Relaxed structures: Pnma Na2S5(110) on F-43m InSb(110)

2 cells of Na2S5(110) on 6 of InSb(110), with [001] along [1-1-1]; the film is strained by −1.5% and −1.7% in the plane and +1.5% along its normal. The learned potential PET-MAD placed the film on the substrate, for up to three pairs of terminations. DFT then relaxed up to 6 Å on each side of the interface, with the rest of the substrate held and the rest of the film rigid, and the same atoms of each slab alone.

The interface (60 In, 48 Na, 120 S and 60 Sb atoms), relaxed in r2SCAN+rVV10:
288
Lattice="9.2313 6.5275 0 -9.2313 13.055 0 0 0 57.6" pbc="T T F"
Sb 0 5.098 6.849
Sb 4.616 5.098 6.849
Sb -4.616 11.625 6.849
Sb 0 11.625 6.849
Sb 4.616 11.625 6.849
Sb 0 18.153 6.849
In -2.311 3.734 7.666
In 2.305 3.734 7.666
In -6.926 10.262 7.666
In -2.311 10.262 7.666
In 2.305 10.262 7.666
In -2.311 16.789 7.666
In 0.006 6.472 9.35
In 4.622 6.472 9.35
In -4.609 13 9.35
In 0.006 13 9.35
In 4.622 13 9.35
In 0.006 19.527 9.35
Sb -2.302 8.11 9.444
Sb 2.314 8.11 9.444
Sb 6.93 8.11 9.444
Sb -6.917 14.638 9.444
Sb -2.302 14.638 9.444
Sb 2.314 14.638 9.444
In -2.308 3.264 11.718
In 2.308 3.264 11.718
Sb 0 4.896 11.718
Sb 4.616 4.896 11.718
In -6.923 9.791 11.718
In -2.308 9.791 11.718
In 2.308 9.791 11.718
Sb -4.616 11.423 11.718
Sb 0 11.423 11.718
Sb 4.616 11.423 11.718
In -2.308 16.319 11.718
Sb 0 17.951 11.718
In 0 0 14.026
Sb 2.308 1.632 14.026
In -4.616 6.527 14.026
In 0 6.527 14.026
In 4.616 6.527 14.026
Sb -2.308 8.159 14.026
Sb 2.308 8.159 14.026
Sb 6.923 8.159 14.026
In -4.616 13.055 14.026
In 0 13.055 14.026
Sb -2.308 14.687 14.026
Sb 2.308 14.687 14.026
In -2.308 3.264 16.334
In 2.308 3.264 16.334
Sb 0 4.896 16.334
Sb 4.616 4.896 16.334
In -6.923 9.791 16.334
In -2.308 9.791 16.334
In 2.308 9.791 16.334
Sb -4.616 11.423 16.334
Sb 0 11.423 16.334
Sb 4.616 11.423 16.334
In -2.308 16.319 16.334
Sb 0 17.951 16.334
In 0 0 18.642
Sb 2.308 1.632 18.642
In -4.616 6.527 18.642
In 0 6.527 18.642
In 4.616 6.527 18.642
Sb -2.308 8.159 18.642
Sb 2.308 8.159 18.642
Sb 6.923 8.159 18.642
In -4.616 13.055 18.642
In 0 13.055 18.642
Sb -2.308 14.687 18.642
Sb 2.308 14.687 18.642
In -2.308 3.264 20.95
In 2.308 3.264 20.95
Sb 0 4.896 20.95
Sb 4.616 4.896 20.95
In -6.923 9.791 20.95
In -2.308 9.791 20.95
In 2.308 9.791 20.95
Sb -4.616 11.423 20.95
Sb 0 11.423 20.95
Sb 4.616 11.423 20.95
In -2.308 16.319 20.95
Sb 0 17.951 20.95
In 0 0 23.258
Sb 2.308 1.632 23.258
In -4.616 6.527 23.258
In 0 6.527 23.258
In 4.616 6.527 23.258
Sb -2.308 8.159 23.258
Sb 2.308 8.159 23.258
Sb 6.923 8.159 23.258
In -4.616 13.055 23.258
In 0 13.055 23.258
Sb -2.308 14.687 23.258
Sb 2.308 14.687 23.258
Sb 4.58 4.67 25.443
In 2.349 9.965 25.433
Sb -0.015 4.828 25.533
Sb 0.037 17.84 25.502
In 6.913 9.723 25.59
In -2.357 9.809 25.581
Sb -4.652 11.445 25.575
Sb -0.036 11.469 25.586
Sb 4.699 11.489 25.601
In -2.259 16.21 25.646
In 2.217 3.071 25.729
In 2.35 16.213 25.675
In 4.618 6.902 27.05
In -0.047 7.008 27.275
In -0.001 13.602 27.443
In -4.546 6.881 27.689
Sb 2.358 8.375 27.736
In -9.187 13.009 27.727
In -4.578 13.293 27.721
Sb 6.97 8.108 27.884
Sb -2.283 8.529 28.098
Sb 2.232 1.686 28.201
Sb 2.349 14.922 28.239
Sb -2.335 14.978 28.182
S 4.138 10.3 29.587
Na -1.922 3.855 29.783
S -0.594 17.975 29.88
S -0.216 6.319 30.009
S -4.536 11.992 29.951
S 5.192 12.105 30.018
Na 2.838 6.971 30.302
S 2.522 4.206 30.816
S 0.364 8.064 30.898
S 0.517 4.681 31.099
S -4.559 13.691 31.1
Na -1.647 10.004 31.214
S 4.351 9.103 31.292
Na 0.999 1.7 31.371
Na 6.165 4.896 31.362
S 5.994 7.838 31.356
Na 3.228 13.545 31.47
S 0.326 18.559 31.629
S -2.624 13.921 31.879
S -7.141 10.91 31.979
S 7.533 8.886 32.234
S 3.536 5.247 32.307
S -2.322 7.402 32.835
S 0.937 14.354 32.766
Na -3.213 4.628 33.02
S 2.319 10.795 32.956
Na 1.551 7.773 33.255
S -3.152 10.981 33.312
S 1.731 16.098 33.511
S 0.396 10.444 33.602
Na -5.581 12.728 33.626
S -4.209 7.194 33.684
S -2.738 12.931 33.727
Na -1.142 15.957 33.661
S 1.947 1.931 34.12
S 6.661 5.209 34.242
S -0.95 7.027 34.341
S -0.575 4.987 34.399
S 4.074 8.306 34.46
S 3.659 10.356 34.469
Na 2.346 4.652 34.947
Na 6.954 7.989 34.954
Na -4.797 9.571 35.043
Na -0.1 12.829 34.978
S 0.592 1.273 35.544
S 5.213 4.542 35.569
S -1.925 4.148 35.709
S 2.69 7.411 35.709
S -8.463 12.268 35.774
S -3.848 15.532 35.774
S -2.047 9.661 36.261
S -5.169 12.037 36.317
S 2.568 12.924 36.261
S -0.553 15.301 36.317
Na -3.714 6.224 36.358
Na 0.902 9.488 36.358
S -1.226 11.336 37.127
S 3.39 14.599 37.127
Na -6.238 14.685 37.096
Na -1.622 17.949 37.096
S -7.013 11.852 37.201
S -2.397 15.116 37.201
S 1.632 3.989 37.73
S 6.248 7.252 37.73
S -2.107 8.172 37.695
S 2.508 11.436 37.695
S -0.255 7.212 37.772
S 4.361 10.476 37.772
Na -1.042 4.488 38.425
Na 3.574 7.752 38.425
Na -3.352 12.64 38.424
Na 1.264 15.904 38.424
S 2.798 5.029 39.069
S 0.895 8.257 39.119
S 7.413 8.293 39.069
S 5.511 11.52 39.119
S 0.028 0.799 39.157
S 4.644 4.063 39.157
S -4.307 10.16 39.642
S 0.308 13.423 39.642
S -5.456 13.953 39.732
S -0.84 17.217 39.732
Na -5.082 7.344 39.76
Na -0.466 10.608 39.76
Na 1.621 2.759 40.494
Na 6.237 6.023 40.494
S -6.152 10 40.527
S -1.536 13.264 40.527
S -4.664 15.64 40.598
S -0.048 18.904 40.598
S -0.171 4.841 41.14
S 4.445 8.105 41.14
S -2.857 9.772 41.074
S 1.759 13.035 41.074
S -2.534 7.723 41.187
S 2.081 10.987 41.187
Na 0.262 7.539 41.824
Na 4.878 10.803 41.824
Na -6.662 12.432 41.827
Na -2.047 15.696 41.827
S -1.556 4.091 42.47
S -3.929 6.981 42.508
S 3.06 7.355 42.47
S 0.687 10.244 42.508
S -1.235 2.046 42.572
S 3.38 5.31 42.572
S 2.059 1.815 43.115
S 6.674 5.079 43.115
S -4.051 12.494 43.06
S 0.565 15.758 43.06
Na -5.717 9.057 43.157
Na -1.101 12.321 43.157
Na 0.99 4.463 43.895
Na 5.606 7.727 43.895
S -3.229 14.169 43.926
S 1.386 17.433 43.926
S 0.215 1.63 43.999
S 4.831 4.894 43.999
S -0.371 6.822 44.529
S 4.245 10.085 44.529
S -4.111 11.006 44.494
S 0.505 14.269 44.494
S -2.258 10.045 44.57
S 2.358 13.309 44.57
Na -3.026 7.322 45.219
Na 1.59 10.586 45.219
Na -5.327 15.431 45.204
Na -0.711 18.695 45.204
S 0.831 7.857 45.847
S -1.069 11.148 45.834
S 5.447 11.121 45.847
S 3.547 14.412 45.834
S -1.935 3.639 45.93
S 2.68 6.903 45.93
S 1.828 3.735 46.485
S 6.444 6.999 46.485
S -6.257 12.972 46.521
S -1.642 16.236 46.521
Na -7.087 10.194 46.675
Na -2.471 13.458 46.675
Na -0.302 5.555 47.273
Na 4.314 8.819 47.273
S -8.14 12.781 47.301
S -3.525 16.044 47.301
S 2.619 5.413 47.375
S 7.234 8.677 47.375
S -2.184 7.542 48.047
S -4.486 10.481 47.993
S 2.432 10.806 48.047
S -4.849 12.546 47.989
S 0.129 13.745 47.993
S -0.234 15.81 47.989
Na -1.665 10.31 48.378
Na 2.95 13.574 48.378
Na 0.742 2.127 48.458
Na 5.358 5.391 48.458
S -5.72 9.589 49.327
S -1.105 12.852 49.327
S -3.218 4.662 49.396
S -3.53 6.746 49.405
S 1.397 7.926 49.396
S 1.086 10.01 49.405
S 0.102 4.387 49.904
S 4.717 7.65 49.904
Na -0.935 6.822 50.475
Na 3.681 10.086 50.475
S -1.747 4.112 50.763
S 2.868 7.376 50.763

The strained slab of Pnma Na2S5(110) alone (48 Na and 120 S atoms), relaxed in r2SCAN+rVV10:
168
Lattice="9.2313 6.5275 0 -9.2313 13.055 0 0 0 34.56" pbc="T T F"
S -0.27 6.935 6.619
S 4.347 10.198 6.618
Na -2.046 3.554 6.882
Na 2.569 6.816 6.881
S 0.59 8.593 7.493
S 5.205 11.857 7.494
S 1.573 4.394 7.999
S -0.278 5.39 7.999
S 6.19 7.658 7.998
S 4.339 8.652 7.996
S -5.709 14.459 8.061
S -1.094 17.728 8.06
Na -1.34 9.995 8.932
Na 3.274 13.258 8.933
Na 0.963 1.663 9.035
Na 5.577 4.928 9.035
S 2.791 5.413 9.335
S 7.407 8.677 9.335
S -7.244 11.029 9.424
S -2.629 14.295 9.425
S -4.466 15.291 9.449
S 0.151 18.554 9.451
S -2.233 7.373 10.021
S 2.383 10.636 10.021
Na -3.076 4.58 10.118
Na 1.539 7.844 10.118
S -3.507 11.09 10.082
S 1.106 14.353 10.08
Na -5.601 12.959 10.725
Na -0.985 16.224 10.727
S -4.079 7.192 10.921
S 0.537 10.456 10.921
S -2.699 12.809 10.879
S 1.917 16.07 10.877
S -0.522 4.893 11.531
S -0.802 6.952 11.458
S 4.093 8.156 11.531
S 3.814 10.216 11.457
S 1.899 2.007 11.589
S 6.513 5.271 11.589
Na 2.302 4.692 12.187
Na 6.918 7.956 12.187
Na -4.693 9.614 12.182
Na -0.077 12.877 12.182
S 0.487 1.224 12.883
S -1.888 4.112 12.87
S 5.102 4.487 12.883
S 2.727 7.376 12.87
S -8.426 12.233 12.935
S -3.811 15.497 12.935
S -2.01 9.625 13.422
S 2.605 12.889 13.422
Na -3.676 6.188 13.519
Na 0.939 9.452 13.519
S -5.132 12.002 13.478
S -0.516 15.266 13.478
S -1.189 11.3 14.288
Na -6.201 14.649 14.257
S 3.427 14.564 14.288
Na -1.585 17.913 14.257
S -6.975 11.817 14.362
S -2.36 15.081 14.362
S 1.67 3.953 14.891
S -0.217 7.176 14.933
S 6.285 7.217 14.891
S -2.07 8.137 14.856
S 4.398 10.44 14.933
S 2.545 11.401 14.856
Na -1.005 4.452 15.586
Na 3.611 7.716 15.586
Na -3.314 12.605 15.585
Na 1.301 15.869 15.585
S 2.835 4.994 16.23
S 7.45 8.258 16.23
S 0.065 0.764 16.318
S 4.681 4.028 16.318
S 0.933 8.221 16.28
S 5.548 11.485 16.28
S -4.27 10.124 16.803
S 0.345 13.388 16.803
Na -5.045 7.309 16.921
Na -0.429 10.572 16.921
S -5.419 13.918 16.893
S -0.803 17.182 16.893
Na 1.659 2.724 17.655
Na 6.274 5.987 17.655
S -6.114 9.964 17.688
S -1.499 13.228 17.688
S -4.627 15.605 17.759
S -0.011 18.869 17.759
S -2.819 9.736 18.235
S 1.796 13 18.235
S -0.134 4.806 18.301
S -2.497 7.688 18.348
S 4.482 8.069 18.301
S 2.118 10.952 18.348
Na 0.299 7.504 18.985
Na 4.915 10.767 18.985
Na -6.625 12.397 18.988
Na -2.009 15.661 18.988
S -1.519 4.056 19.631
S 3.097 7.32 19.631
S -1.198 2.011 19.733
S 3.417 5.275 19.733
S -3.892 6.945 19.668
S 0.724 10.209 19.668
S -4.014 12.458 20.221
S 0.602 15.722 20.221
S 2.096 1.78 20.276
S 6.712 5.044 20.276
Na -5.68 9.021 20.318
Na -1.064 12.285 20.318
Na 1.027 4.428 21.056
Na 5.643 7.691 21.056
S -3.192 14.133 21.087
S 1.423 17.397 21.087
S 0.252 1.595 21.16
S 4.868 4.859 21.16
S -0.334 6.786 21.69
S -2.221 10.009 21.731
S 4.282 10.05 21.69
S -4.074 10.97 21.654
S 2.395 13.273 21.731
S 0.542 14.234 21.654
Na -2.989 7.287 22.38
Na 1.627 10.551 22.38
Na -5.289 15.396 22.365
Na -0.674 18.66 22.365
S 0.868 7.822 23.008
S -1.032 11.113 22.995
S 5.484 11.086 23.008
S 3.584 14.376 22.995
S -1.898 3.604 23.091
S 2.718 6.868 23.091
S 1.865 3.7 23.646
S 6.481 6.964 23.646
S -6.22 12.937 23.681
S -1.605 16.201 23.681
Na -7.05 10.159 23.836
Na -2.434 13.422 23.836
Na -0.265 5.52 24.434
Na 4.351 8.783 24.434
S 2.656 5.377 24.536
S 7.272 8.641 24.536
S -8.103 12.745 24.462
S -3.487 16.009 24.462
S -4.812 12.511 25.15
S -0.196 15.774 25.15
S -2.147 7.507 25.208
S -4.449 10.446 25.154
S 2.469 10.771 25.208
S 0.167 13.71 25.154
Na -1.628 10.275 25.539
Na 2.987 13.539 25.539
Na 0.779 2.092 25.619
Na 5.395 5.355 25.619
S -5.683 9.553 26.488
S -1.067 12.817 26.488
S -3.181 4.627 26.557
S -3.492 6.711 26.566
S 1.434 7.89 26.557
S 1.123 9.975 26.566
S 0.139 4.351 27.065
S 4.755 7.615 27.065
Na -0.897 6.787 27.637
Na 3.718 10.051 27.637
S -1.71 4.077 27.924
S 2.905 7.34 27.924
